Relaxed point defects in LiNb3O8 (P21/c)

Each is one defect in a periodic cell, named by the atoms that it adds and removes. Nearby atoms may have rearranged, and its site needn't be the most stable one. Unless it was free, the lattice is the bulk crystal's, which may come from another functional.

One interstitial H atom (HLi8Nb24O64, charge -1), loosely relaxed in r2SCAN:
97
Lattice="7.4916 -5.0249 0.0025 7.4916 5.0249 0.0025 2.9267 0 14.6363" pbc="T T T"
H 10.243 -2.152 0.499
O 2.448 -0.466 0.606
O 9.855 -0.123 0.58
O 6.155 -2.155 0.696
O 6.209 2.852 0.675
Li 8.791 -3.876 1.121
Nb 5.394 1.192 1.097
Nb 12.718 1.256 1.071
Li 8.89 1.36 1.207
O 14.536 0.343 1.423
O 7.143 0.278 1.47
O 11.047 2.173 1.459
O 3.772 1.92 1.741
Nb 10.452 -1.334 2.109
O 8.545 -2.138 2.201
O 12.177 -0.447 2.172
O 4.793 -0.471 2.31
O 8.571 2.99 2.289
Nb 6.894 3.75 2.419
Nb 3.063 -1.277 2.518
Nb 6.879 -1.341 2.464
O 5.835 -2.967 3.16
O 2.057 0.338 3.177
O 9.567 0.298 3.159
O 5.966 2.08 3.17
O 10.522 -2.109 4.047
O 6.873 -0.434 4.196
O 14.333 -0.414 4.18
O 10.613 2.839 4.162
Nb 9.719 -3.656 4.768
Nb 9.658 1.122 4.809
Nb 5.825 1.256 4.94
O 7.944 -2.899 5.046
O 4.135 0.484 5.003
Nb 13.297 1.217 4.966
O 11.613 0.442 5.051
O 8.003 2.112 5.069
O 5.595 -2.162 5.898
O 9.134 -0.41 5.899
O 5.629 2.865 5.883
O 9.154 4.669 5.871
Li 3.675 -1.26 6.091
Li 11.294 -1.267 6.144
Nb 7.531 3.788 6.218
Nb 7.413 -1.273 6.26
O 14.018 0.362 6.642
O 10.262 -2.986 6.701
O 6.532 0.369 6.653
O 10.242 2.01 6.731
O 7.664 -2.033 7.929
O 7.683 3.026 7.919
O 3.887 -0.372 7.991
O 11.383 -0.378 8.027
Nb 10.493 -3.769 8.375
Nb 10.489 1.264 8.389
Li 6.676 1.299 8.493
Li 14.161 1.281 8.511
O 8.777 -4.625 8.774
O 12.283 -2.859 8.775
O 8.769 0.384 8.775
O 12.289 2.163 8.754
O 9.93 -2.134 9.606
O 6.285 -0.453 9.596
O 13.774 -0.456 9.621
O 9.938 2.899 9.6
Nb 4.619 -1.236 9.737
Nb 8.262 -1.192 9.803
Nb 12.102 -1.228 9.758
Nb 8.264 3.824 9.783
O 3.56 0.398 10.443
O 7.26 -2.857 10.482
O 11.049 0.394 10.489
O 7.303 2.168 10.496
O 12.05 -2.097 11.532
O 8.308 -0.339 11.477
O 15.811 -0.338 11.471
O 12.059 2.911 11.488
Nb 10.957 -3.726 12.205
Nb 7.352 1.342 12.204
Nb 14.804 1.304 12.166
O 9.291 -2.95 12.323
Nb 11.002 1.266 12.261
O 5.679 0.405 12.365
O 13.149 0.386 12.4
O 9.329 2.058 12.366
O 6.83 -2.121 13.194
O 14.322 -2.096 13.197
O 3.318 -0.34 13.176
O 10.786 -0.336 13.253
Li 8.922 -1.245 13.47
Li 8.987 3.82 13.46
Nb 5.132 -1.223 13.57
Nb 12.588 -1.273 13.67
O 11.597 -2.902 13.942
O 7.956 0.48 14.042
O 15.442 0.502 14.021
O 11.699 2.188 13.954

One interstitial H atom (HLi8Nb24O64, charge -3), loosely relaxed in r2SCAN:
97
Lattice="7.4916 -5.0249 0.0025 7.4916 5.0249 0.0025 2.9267 0 14.6363" pbc="T T T"
O 9.891 -0.585 0.643
O 2.474 -0.481 0.623
O 6.209 -2.117 0.705
O 6.207 2.884 0.686
Li 8.989 -3.72 1.064
Nb 5.313 1.239 1.066
Li 8.968 1.232 1.145
Nb 12.825 1.264 1.132
O 7.133 0.358 1.461
O 14.646 0.358 1.486
O 3.609 2.086 1.473
O 11.093 2.105 1.462
O 8.564 -2.108 2.335
O 4.77 -0.398 2.287
O 12.27 -0.41 2.29
O 8.589 2.946 2.282
Nb 3.062 -1.284 2.444
Nb 6.927 -1.276 2.423
Nb 10.538 -1.271 2.352
Nb 6.926 3.741 2.412
O 5.876 -2.922 3.167
O 2.13 0.326 3.224
O 9.628 0.342 3.194
O 5.88 2.106 3.162
O 10.606 -2.168 4.119
O 10.62 2.839 4.127
O 6.871 -0.404 4.198
O 14.368 -0.404 4.184
Nb 9.706 -3.73 4.865
Nb 5.818 1.247 4.927
Nb 9.685 1.214 4.884
Nb 13.318 1.233 4.947
O 7.986 2.122 5.036
O 7.977 -2.898 5.081
O 4.159 0.448 5.062
O 11.652 0.444 5.065
O 5.619 -2.154 5.895
O 9.149 -0.402 5.882
O 5.635 2.87 5.89
O 9.167 4.646 5.879
Li 3.732 -1.26 6.2
Li 11.292 -1.259 6.212
Nb 7.494 3.781 6.226
Nb 7.434 -1.242 6.28
O 14.04 0.375 6.638
O 10.291 -2.991 6.739
O 6.54 0.389 6.657
O 10.247 2.021 6.71
O 7.641 -2.055 7.924
O 7.749 2.975 7.864
O 3.926 -0.311 8.005
O 11.369 -0.337 8.05
Nb 10.327 1.231 8.438
Nb 10.616 -3.669 8.473
Li 14.046 1.329 8.455
Li 6.726 1.3 8.601
O 8.687 0.352 8.729
O 8.854 -4.569 8.797
O 12.31 -2.723 8.838
O 12.239 2.184 8.774
O 13.84 -0.423 9.376
O 9.925 -2.087 9.639
O 6.269 -0.449 9.592
O 9.909 2.927 9.571
Nb 4.592 -1.221 9.739
Nb 8.255 3.924 9.74
Nb 12.13 -1.019 9.842
Nb 8.164 -1.359 9.896
O 10.849 0.459 10.397
O 7.257 2.183 10.42
O 3.578 0.435 10.484
O 7.243 -2.878 10.573
O 12.035 -2.1 11.489
O 8.282 -0.378 11.498
O 15.759 -0.416 11.49
O 12.049 2.958 11.516
O 12.95 0.229 11.682
Nb 7.395 1.373 12.104
Nb 10.984 -3.689 12.338
Nb 11.034 1.3 12.266
O 9.319 2.055 12.33
O 9.252 -3.039 12.378
O 5.714 0.364 12.375
Nb 14.727 1.115 12.361
O 14.295 -2.167 13.18
O 3.317 -0.342 13.224
O 10.756 -0.337 13.181
O 6.805 -2.211 13.271
Nb 12.706 -1.046 13.348
Li 8.911 -1.27 13.382
Nb 5.183 -1.199 13.528
Li 9.074 3.762 13.458
H 13.545 0.613 13.663
O 11.743 -2.811 13.913
O 11.704 2.167 13.947
O 15.64 0.435 14.12
O 7.982 0.477 14.059

One interstitial H atom (HLi8Nb24O64, charge -2, atomic moments summing to 0.9 μB), loosely relaxed in r2SCAN:
97
Lattice="7.4916 -5.0249 0.0025 7.4916 5.0249 0.0025 2.9267 0 14.6363" pbc="T T T"
H 10.248 -2.15 0.498
O 2.444 -0.479 0.611
O 9.857 -0.103 0.587
O 6.155 -2.152 0.702
O 6.212 2.853 0.671
Li 8.813 -3.858 1.119
Nb 5.382 1.2 1.112
Nb 12.714 1.245 1.081
Li 8.88 1.371 1.2
O 14.557 0.356 1.423
O 7.147 0.286 1.482
O 11.057 2.171 1.472
O 3.76 1.912 1.738
Nb 10.44 -1.315 2.094
O 8.537 -2.138 2.212
O 12.208 -0.445 2.166
O 4.791 -0.47 2.317
O 8.563 2.993 2.289
Nb 6.883 3.764 2.41
Nb 3.052 -1.264 2.505
Nb 6.876 -1.338 2.452
O 5.836 -2.969 3.165
O 2.058 0.342 3.194
O 9.585 0.309 3.167
O 5.957 2.088 3.174
O 10.526 -2.102 4.048
O 6.866 -0.43 4.202
O 14.334 -0.411 4.182
O 10.604 2.84 4.158
Nb 9.724 -3.638 4.776
Nb 9.666 1.139 4.812
Nb 5.827 1.258 4.939
O 7.942 -2.895 5.048
O 4.138 0.485 5.01
Nb 13.298 1.222 4.969
O 11.618 0.44 5.06
O 7.998 2.115 5.07
O 5.59 -2.157 5.896
O 9.132 -0.408 5.9
O 5.628 2.871 5.884
O 9.154 4.67 5.869
Li 3.671 -1.258 6.088
Li 11.296 -1.266 6.155
Nb 7.53 3.792 6.215
Nb 7.415 -1.261 6.255
O 14.022 0.367 6.646
O 10.262 -2.986 6.706
O 6.531 0.376 6.66
O 10.245 2.011 6.736
O 7.66 -2.041 7.917
O 7.683 3.022 7.912
O 3.894 -0.376 7.983
O 11.385 -0.383 8.018
Nb 10.479 -3.784 8.383
Nb 10.489 1.256 8.396
Li 6.68 1.298 8.507
Li 14.169 1.274 8.516
O 8.78 -4.63 8.766
O 12.288 -2.865 8.771
O 8.772 0.378 8.77
O 12.299 2.154 8.75
O 9.939 -2.138 9.602
O 6.283 -0.457 9.588
O 13.769 -0.453 9.612
O 9.956 2.898 9.595
Nb 4.616 -1.243 9.732
Nb 8.257 -1.211 9.799
Nb 12.104 -1.238 9.754
Nb 8.25 3.786 9.793
O 3.564 0.395 10.439
O 7.264 -2.867 10.476
O 11.053 0.392 10.483
O 7.309 2.176 10.487
O 12.044 -2.098 11.527
O 8.296 -0.361 11.459
O 15.808 -0.337 11.466
O 12.063 2.911 11.484
Nb 10.963 -3.729 12.211
Nb 7.365 1.328 12.226
Nb 14.813 1.295 12.17
O 9.293 -2.946 12.329
Nb 11.006 1.259 12.268
O 5.669 0.397 12.37
O 13.143 0.394 12.406
O 9.332 2.056 12.36
O 6.822 -2.124 13.195
O 14.31 -2.077 13.168
O 3.305 -0.35 13.17
O 10.774 -0.336 13.255
Li 8.916 -1.243 13.471
Li 8.97 3.807 13.453
Nb 5.131 -1.215 13.556
Nb 12.598 -1.275 13.672
O 11.606 -2.918 13.936
O 11.696 2.19 13.948
O 15.446 0.501 14.019
O 7.942 0.481 14.056

One interstitial H atom (HLi8Nb24O64, atomic moments summing to 0.9 μB), loosely relaxed in r2SCAN:
97
Lattice="7.4916 -5.0249 0.0025 7.4916 5.0249 0.0025 2.9267 0 14.6363" pbc="T T T"
O 9.919 -0.445 0.525
O 2.446 -0.497 0.571
O 6.164 -2.102 0.672
O 6.164 2.878 0.706
Nb 5.22 1.239 1.036
Nb 12.757 1.295 1.049
Li 8.892 1.262 1.138
Li 9.009 -3.765 1.151
O 14.599 0.384 1.413
O 3.549 2.132 1.393
O 11.035 2.12 1.417
O 7.052 0.4 1.477
O 4.706 -0.383 2.247
O 12.223 -0.364 2.225
O 8.545 -2.031 2.252
O 8.542 2.973 2.277
Nb 6.878 -1.246 2.422
Nb 10.479 -1.216 2.352
Nb 6.887 3.807 2.354
Nb 3.03 -1.319 2.454
O 5.836 -2.896 3.129
O 2.098 0.357 3.119
O 9.591 0.354 3.198
O 5.677 2.162 3.217
H 4.774 2.505 3.489
O 10.694 -2.182 4.052
O 10.617 2.876 4.149
O 6.867 -0.393 4.194
O 14.327 -0.403 4.157
Nb 9.741 -3.803 4.795
Nb 9.648 1.236 4.873
Nb 13.287 1.233 4.894
O 8.019 -2.895 5.017
O 11.621 0.461 5.03
O 7.912 2.113 5.031
O 4.168 0.464 5.062
Nb 5.897 1.156 5.161
O 9.152 4.644 5.832
O 5.647 -2.162 5.873
O 9.143 -0.375 5.887
O 5.611 2.867 5.919
Li 3.751 -1.288 6.121
Li 11.255 -1.264 6.125
Nb 7.506 -1.364 6.238
Nb 7.46 3.806 6.221
O 14.031 0.395 6.62
O 10.262 -2.984 6.703
O 6.551 0.305 6.749
O 10.254 2.035 6.722
O 7.722 -2.075 7.924
O 7.691 3.019 7.888
O 3.901 -0.376 7.981
O 11.394 -0.38 7.987
Nb 10.502 -3.764 8.367
Nb 10.496 1.255 8.388
Li 14.169 1.275 8.505
Li 6.72 1.293 8.562
O 8.789 -4.634 8.744
O 12.312 -2.87 8.739
O 12.305 2.157 8.737
O 8.785 0.377 8.757
O 9.963 -2.137 9.59
O 6.313 -0.472 9.587
O 13.796 -0.455 9.58
O 9.949 2.891 9.584
Nb 4.637 -1.235 9.699
Nb 12.125 -1.234 9.697
Nb 8.29 -1.208 9.786
Nb 8.28 3.831 9.766
O 3.572 0.395 10.435
O 11.062 0.398 10.44
O 7.299 2.16 10.441
O 7.295 -2.864 10.465
O 12.062 -2.114 11.47
O 8.336 -0.345 11.459
O 15.824 -0.348 11.457
O 12.059 2.914 11.467
Nb 7.346 1.321 12.137
Nb 10.994 -3.751 12.195
Nb 10.99 1.292 12.197
Nb 14.843 1.314 12.151
O 9.329 -2.963 12.325
O 5.678 0.38 12.328
O 13.172 0.384 12.321
O 9.319 2.067 12.332
O 6.843 -2.125 13.169
O 14.331 -2.117 13.151
O 3.321 -0.35 13.174
O 10.804 -0.344 13.163
Li 8.954 -1.221 13.423
Li 8.942 3.802 13.428
Nb 5.128 -1.25 13.535
Nb 12.601 -1.258 13.504
O 11.724 -2.889 13.921
O 11.72 2.14 13.919
O 7.934 0.486 13.997
O 15.458 0.507 14.023

One interstitial H atom (HLi16Nb48O128, charge +1), loosely relaxed in r2SCAN:
193
Lattice="7.4916 -10.0498 0.0025 7.4916 10.0498 0.0025 2.9267 0 14.6363" pbc="T T T"
O 9.952 -5.52 0.603
O 2.451 -0.492 0.611
O 9.957 -0.491 0.605
O 9.951 4.532 0.596
O 6.168 -7.165 0.675
O 6.154 -2.129 0.69
O 6.159 2.884 0.693
O 6.177 7.92 0.701
Nb 5.26 -3.761 1.064
Nb 5.275 1.245 1.07
Nb 12.771 1.246 1.052
Nb 5.287 6.278 1.072
Li 8.958 -3.791 1.181
Li 1.448 1.227 1.183
Li 8.942 1.222 1.182
Li 8.941 6.252 1.187
O 7.085 -4.652 1.421
O 7.073 0.353 1.441
O 11.049 2.118 1.436
O 7.078 5.374 1.447
O 3.546 -2.898 1.457
O 11.056 -2.901 1.456
O 14.565 0.362 1.463
O 3.549 2.118 1.46
O 8.555 -7.075 2.278
O 4.729 -5.409 2.264
O 8.568 -2.045 2.281
O 4.718 -0.387 2.289
O 12.218 -0.38 2.288
O 8.571 2.976 2.28
O 4.718 4.637 2.278
O 8.558 8.01 2.302
Nb 6.894 -6.269 2.382
Nb 6.893 -1.278 2.415
Nb 14.375 -1.274 2.433
Nb 6.892 3.738 2.417
Nb 10.541 -6.341 2.455
Nb 3.049 -1.32 2.483
Nb 10.547 -1.324 2.477
Nb 10.552 3.69 2.459
O 13.296 2.138 3.128
O 9.559 -4.677 3.154
O 5.837 -2.915 3.151
O 13.329 -2.906 3.163
O 2.069 0.35 3.185
O 9.572 0.349 3.165
O 5.832 2.11 3.157
O 9.585 5.373 3.156
O 6.838 -5.432 4.167
O 3.1 -2.158 4.173
O 10.597 -2.17 4.163
O 6.84 -0.405 4.176
O 14.338 -0.384 4.221
O 3.085 2.866 4.165
O 10.612 2.863 4.153
O 6.836 4.621 4.176
Nb 9.624 -3.849 4.845
Nb 2.141 1.231 4.841
Nb 9.63 1.195 4.846
Nb 13.271 1.266 4.835
Nb 9.685 6.171 4.847
Nb 5.81 -3.787 4.909
Nb 5.781 1.222 4.912
Nb 5.774 6.243 4.912
O 11.594 -4.58 5.043
O 7.948 -2.915 5.044
O 11.617 0.467 5.038
O 7.957 2.118 5.042
O 7.913 -7.967 5.073
O 4.101 0.459 5.057
O 11.613 5.482 5.05
O 7.969 7.116 5.059
O 9.113 -5.428 5.866
O 5.612 -2.168 5.89
O 13.101 -2.169 5.884
O 1.58 -0.353 5.915
O 9.137 -0.397 5.866
O 13.096 2.843 5.898
O 5.604 2.852 5.893
O 9.128 4.622 5.87
Li 11.229 -6.316 6.148
Li 3.751 -1.291 6.147
Li 11.178 -1.318 6.084
Li 11.241 3.729 6.145
Nb 14.973 -1.376 6.218
Nb 7.398 -6.296 6.264
Nb 7.418 -1.262 6.253
Nb 7.399 3.753 6.256
O 6.512 -4.66 6.638
O 6.52 0.367 6.638
O 6.514 5.389 6.641
O 10.219 -8.024 6.731
O 10.224 -3.01 6.716
O 10.238 2.022 6.722
O 10.232 7.05 6.729
O 13.85 0.301 6.766
H 12.981 0.045 7.193
O 7.681 -7.046 7.927
O 7.676 -2.027 7.914
O 7.669 2.996 7.917
O 7.684 8.011 7.912
O 11.385 -5.398 8.004
O 3.884 -0.371 8.005
O 11.497 -0.33 7.953
O 11.389 4.655 8.004
Nb 10.5 -3.761 8.384
Nb 2.996 1.261 8.394
Nb 10.498 1.27 8.39
Nb 10.497 6.285 8.394
Li 6.669 -3.738 8.505
Li 6.662 1.286 8.503
Li 6.666 6.3 8.514
Li 14.25 1.329 8.617
O 12.297 -2.861 8.747
O 8.805 0.37 8.748
O 8.779 -4.628 8.772
O 4.804 -2.858 8.75
O 16.261 0.392 8.786
O 4.793 2.163 8.751
O 12.314 2.166 8.758
O 8.776 5.411 8.769
O 9.943 -7.145 9.603
O 6.303 -5.484 9.603
O 9.964 -2.107 9.583
O 6.302 -0.463 9.591
O 13.798 -0.472 9.609
O 9.949 2.9 9.586
O 6.296 4.553 9.597
O 9.946 7.925 9.599
Nb 12.107 -6.26 9.733
Nb 4.625 -1.232 9.73
Nb 12.119 3.793 9.732
Nb 8.279 -6.198 9.802
Nb 8.275 -1.199 9.793
Nb 12.119 -1.247 9.753
Nb 15.769 -1.191 9.816
Nb 8.27 3.835 9.794
O 11.06 -4.624 10.469
O 7.307 -2.864 10.475
O 14.789 -2.868 10.483
O 3.566 0.399 10.465
O 11.062 0.389 10.452
O 7.299 2.154 10.474
O 14.798 2.162 10.479
O 11.06 5.425 10.467
O 8.339 -5.372 11.491
O 4.577 -2.112 11.49
O 12.077 -2.124 11.496
O 8.336 -0.353 11.472
O 15.839 -0.352 11.49
O 4.573 2.91 11.492
O 12.069 2.908 11.49
O 8.333 4.669 11.481
Nb 11.01 -3.757 12.237
Nb 7.356 -3.697 12.169
Nb 3.518 1.276 12.223
Nb 7.358 1.319 12.161
Nb 11.014 1.274 12.221
Nb 14.849 1.329 12.168
Nb 7.358 6.344 12.167
Nb 11.013 6.305 12.225
O 9.335 -8.002 12.362
O 13.179 -4.642 12.366
O 9.337 -2.978 12.364
O 5.688 0.386 12.36
O 13.185 0.384 12.361
O 9.337 2.039 12.357
O 13.182 5.413 12.362
O 9.336 7.071 12.36
O 10.826 -5.384 13.209
O 6.855 -2.123 13.194
O 14.348 -2.128 13.195
O 3.337 -0.352 13.206
O 10.833 -0.357 13.197
O 6.857 2.898 13.189
O 14.347 2.898 13.192
O 10.827 4.674 13.201
Li 8.956 -6.25 13.45
Li 8.962 -1.225 13.452
Li 16.457 -1.234 13.458
Li 8.96 3.795 13.454
Nb 12.63 -6.284 13.567
Nb 12.631 -1.253 13.577
Nb 5.133 -1.249 13.576
Nb 12.62 3.773 13.567
O 11.736 2.135 13.949
O 11.739 -7.914 13.952
O 7.948 -4.534 14.042
O 11.739 -2.887 13.957
O 7.949 0.486 14.043
O 15.447 0.475 14.035
O 7.956 5.517 14.047
O 11.739 7.164 13.954

Zr in place of one Nb atom (Li8Nb23O64Zr, charge +1), loosely relaxed in r2SCAN:
96
Lattice="7.4916 -5.0249 0.0025 7.4916 5.0249 0.0025 2.9267 0 14.6363" pbc="T T T"
O 9.907 -0.482 0.582
O 6.231 -2.13 0.693
O 2.406 -0.477 0.685
O 6.163 2.855 0.707
Li 8.918 -3.74 1.009
Nb 12.887 1.227 1.033
Nb 5.263 1.213 1.089
Li 8.876 1.188 1.143
O 14.642 0.327 1.433
O 11.1 2.052 1.421
O 7.05 0.29 1.471
O 3.534 2.089 1.47
O 12.265 -0.379 2.205
O 8.583 2.891 2.247
O 4.629 -0.388 2.304
O 8.621 -2.17 2.388
Nb 10.597 -1.262 2.381
Nb 6.92 3.703 2.416
Nb 3.079 -1.501 2.459
Nb 6.958 -1.339 2.453
O 5.848 -2.921 3.131
O 5.865 2.092 3.147
O 9.554 0.311 3.153
O 1.786 -0.14 3.821
O 10.82 -1.977 4.121
O 10.718 2.716 4.144
O 6.817 -0.419 4.18
O 14.199 -0.44 4.151
Zr 9.725 -3.431 4.897
Nb 9.647 1.119 4.866
Nb 5.802 1.184 4.881
Nb 13.278 1.281 4.93
O 4.123 0.496 5.028
O 7.989 2.083 5.003
O 7.837 -2.824 5.065
O 11.629 0.45 5.132
O 9.158 4.546 5.285
O 5.542 -2.138 5.939
O 9.116 -0.449 5.877
O 5.623 2.853 5.915
Li 3.762 -1.283 6.081
Nb 7.333 3.725 6.142
Li 11.336 -1.204 6.238
Nb 7.357 -1.266 6.3
O 6.514 0.406 6.641
O 14.107 0.395 6.601
O 10.205 2.045 6.725
O 10.229 -2.951 6.791
O 7.745 3.093 7.832
O 7.647 -2.015 7.961
O 3.888 -0.366 7.999
O 11.388 -0.344 8.021
Nb 10.486 1.298 8.391
Nb 10.525 -3.766 8.458
Li 6.689 1.323 8.498
Li 14.177 1.291 8.505
O 8.791 -4.607 8.745
O 12.312 -2.829 8.764
O 8.77 0.408 8.759
O 12.3 2.176 8.758
O 9.949 -2.106 9.63
O 6.294 -0.429 9.622
O 13.799 -0.437 9.58
O 9.941 2.911 9.604
Nb 4.641 -1.231 9.74
Nb 12.121 -1.194 9.734
Nb 8.288 -1.164 9.798
Nb 8.272 3.859 9.781
O 7.286 -2.828 10.489
O 3.573 0.418 10.456
O 11.058 0.426 10.475
O 7.29 2.188 10.454
O 12.069 -2.094 11.494
O 8.337 -0.32 11.488
O 15.83 -0.31 11.451
O 12.067 2.943 11.51
Nb 7.347 1.34 12.144
Nb 11.001 -3.727 12.223
Nb 10.997 1.318 12.223
Nb 14.845 1.364 12.168
O 13.188 0.404 12.348
O 9.334 -2.944 12.353
O 5.688 0.398 12.385
O 9.318 2.08 12.358
O 6.846 -2.107 13.229
O 14.344 -2.104 13.189
O 3.338 -0.322 13.215
O 10.827 -0.315 13.197
Li 8.97 -1.19 13.446
Li 8.961 3.786 13.447
Nb 12.627 -1.228 13.52
Nb 5.132 -1.221 13.615
O 11.726 -2.859 13.933
O 7.939 0.501 14.044
O 15.49 0.485 14.019
O 11.732 2.165 13.959

Zr in place of one Nb atom (Li8Nb23O64Zr, charge +3), loosely relaxed in r2SCAN:
96
Lattice="7.4916 -5.0249 0.0025 7.4916 5.0249 0.0025 2.9267 0 14.6363" pbc="T T T"
O 2.485 -0.515 0.583
O 9.96 -0.51 0.633
O 6.174 2.791 0.619
O 6.223 -2.183 0.683
Nb 5.221 1.14 1.046
Nb 12.84 1.19 1.027
Li 8.998 -3.808 1.139
Li 8.926 1.174 1.074
O 14.64 0.28 1.44
O 11.107 2.042 1.425
O 7.092 0.335 1.456
O 3.605 2.103 1.486
O 8.628 2.842 2.238
Nb 6.949 3.587 2.194
O 8.604 -2.07 2.254
Nb 3.101 -1.405 2.338
O 4.773 -0.435 2.28
O 12.29 -0.415 2.313
Nb 6.945 -1.312 2.372
Nb 10.57 -1.295 2.454
O 2.12 0.292 3.083
O 5.864 -2.894 3.154
O 9.659 0.336 3.241
O 5.868 2.005 3.166
O 14.373 -0.707 4.103
O 10.686 2.966 4.143
O 10.5 -2.172 4.174
O 6.983 -0.547 4.299
Nb 13.562 0.899 4.623
Nb 9.796 -3.979 4.746
O 7.936 -3.128 4.844
Nb 9.809 1.345 4.835
Nb 5.94 1.167 4.857
O 11.791 0.645 5.014
O 4.198 0.453 5.138
O 7.98 1.994 5.131
O 9.15 4.588 5.844
O 5.685 2.706 5.945
Zr 8.145 -1.45 5.951
O 9.605 -0.212 5.98
Li 11.386 -1.161 6.203
Li 3.493 -1.14 6.286
Nb 7.46 3.68 6.302
O 14.053 0.347 6.513
O 9.817 -2.846 6.716
O 10.285 2.179 6.731
O 6.71 0.139 6.82
O 6.216 -1.232 7.039
O 7.319 -1.951 7.788
O 3.781 -0.274 8.013
O 11.411 -0.309 8.015
O 7.653 2.958 7.959
Nb 10.333 -3.683 8.377
Nb 10.451 1.281 8.36
Li 14.021 1.227 8.592
Li 6.563 1.339 8.625
O 8.656 -4.619 8.743
O 12.146 -2.815 8.706
O 8.74 0.389 8.749
O 12.224 2.221 8.758
O 9.773 -2.099 9.539
O 13.743 -0.474 9.62
O 6.221 -0.409 9.646
O 9.894 2.909 9.599
Nb 4.519 -1.179 9.729
Nb 12.055 -1.208 9.75
Nb 8.241 3.85 9.833
Nb 8.154 -1.079 9.867
O 7.219 -2.837 10.43
O 3.454 0.443 10.449
O 11.003 0.414 10.458
O 7.23 2.181 10.472
O 12.001 -2.103 11.493
O 8.329 -0.322 11.527
O 15.805 -0.331 11.503
O 11.995 2.945 11.482
Nb 14.791 1.355 12.117
Nb 10.941 -3.727 12.223
Nb 10.952 1.301 12.21
Nb 7.284 1.384 12.177
O 9.273 -2.947 12.341
O 5.647 0.396 12.338
O 13.148 0.387 12.353
O 9.275 2.063 12.352
O 6.813 -2.123 13.174
O 14.306 -2.103 13.215
O 3.298 -0.327 13.213
O 10.793 -0.32 13.226
Li 8.92 3.81 13.347
Li 8.939 -1.229 13.397
Nb 5.096 -1.243 13.515
Nb 12.563 -1.227 13.567
O 11.708 -2.869 13.95
O 11.704 2.153 13.929
O 7.898 0.438 14.024
O 15.445 0.48 14.025

Zr in place of one Nb atom (Li8Nb23O64Zr, atomic moments summing to 0.8 μB), loosely relaxed in r2SCAN:
96
Lattice="7.4916 -5.0249 0.0025 7.4916 5.0249 0.0025 2.9267 0 14.6363" pbc="T T T"
O 2.485 -0.519 0.574
O 9.934 -0.498 0.601
O 6.191 -2.122 0.69
O 6.194 2.909 0.684
Nb 5.318 1.268 1.062
Nb 12.747 1.281 1.071
Li 8.97 -3.831 1.207
Li 8.997 1.235 1.192
O 7.11 0.356 1.442
O 14.58 0.372 1.43
O 3.593 2.13 1.446
O 11.046 2.128 1.427
O 8.593 -2.069 2.338
O 4.758 -0.374 2.264
O 12.24 -0.362 2.275
O 8.579 2.961 2.287
Nb 6.918 -1.274 2.419
Nb 6.93 3.788 2.412
Nb 3.072 -1.276 2.493
Nb 10.58 -1.31 2.478
O 2.077 0.317 3.044
O 5.825 -2.887 3.141
O 5.871 2.134 3.138
O 9.584 0.357 3.16
O 10.681 -2.099 4.161
O 6.85 -0.379 4.171
O 14.367 -0.362 4.186
O 10.621 2.862 4.164
Zr 9.634 -3.791 4.838
Nb 9.637 1.197 4.845
Nb 5.785 1.242 4.898
Nb 13.275 1.296 4.919
O 4.139 0.438 4.997
O 7.972 2.141 5.045
O 7.85 -2.839 5.067
O 11.616 0.471 5.051
O 5.553 -2.125 5.91
O 9.109 -0.379 5.876
O 5.609 2.89 5.872
O 9.146 4.581 5.911
Li 3.689 -1.27 6.114
Li 11.262 -1.279 6.128
Nb 7.456 3.774 6.249
Nb 7.394 -1.242 6.264
O 6.5 0.414 6.628
O 14.018 0.401 6.641
O 10.239 2.003 6.727
O 10.233 -2.982 6.75
O 7.649 -2.006 7.93
O 7.647 3.007 7.927
O 3.889 -0.382 8.007
O 11.399 -0.388 8.004
Nb 10.489 -3.769 8.394
Nb 10.503 1.247 8.394
Li 6.662 1.292 8.503
Li 14.175 1.292 8.53
O 8.766 -4.638 8.772
O 12.295 -2.87 8.76
O 8.78 0.383 8.767
O 12.297 2.155 8.758
O 9.94 -2.135 9.606
O 6.292 -0.453 9.614
O 13.786 -0.46 9.616
O 9.935 2.884 9.593
Nb 4.624 -1.233 9.726
Nb 12.119 -1.242 9.743
Nb 8.275 -1.196 9.8
Nb 8.276 3.824 9.794
O 7.295 -2.865 10.479
O 3.565 0.389 10.47
O 11.056 0.384 10.465
O 7.289 2.162 10.484
O 12.062 -2.129 11.499
O 8.335 -0.35 11.483
O 15.829 -0.357 11.484
O 12.057 2.896 11.484
Nb 11.001 -3.759 12.235
Nb 7.35 1.32 12.169
Nb 10.998 1.272 12.226
Nb 14.842 1.305 12.166
O 9.333 2.056 12.347
O 9.334 -2.978 12.352
O 5.692 0.373 12.361
O 13.177 0.368 12.361
O 6.858 -2.131 13.18
O 14.339 -2.127 13.2
O 3.333 -0.365 13.201
O 10.818 -0.364 13.197
Li 8.951 -1.229 13.445
Li 8.957 3.809 13.457
Nb 5.135 -1.274 13.556
Nb 12.613 -1.265 13.574
O 11.734 2.115 13.947
O 11.733 -2.904 13.963
O 7.979 0.503 14.036
O 15.449 0.5 14.04
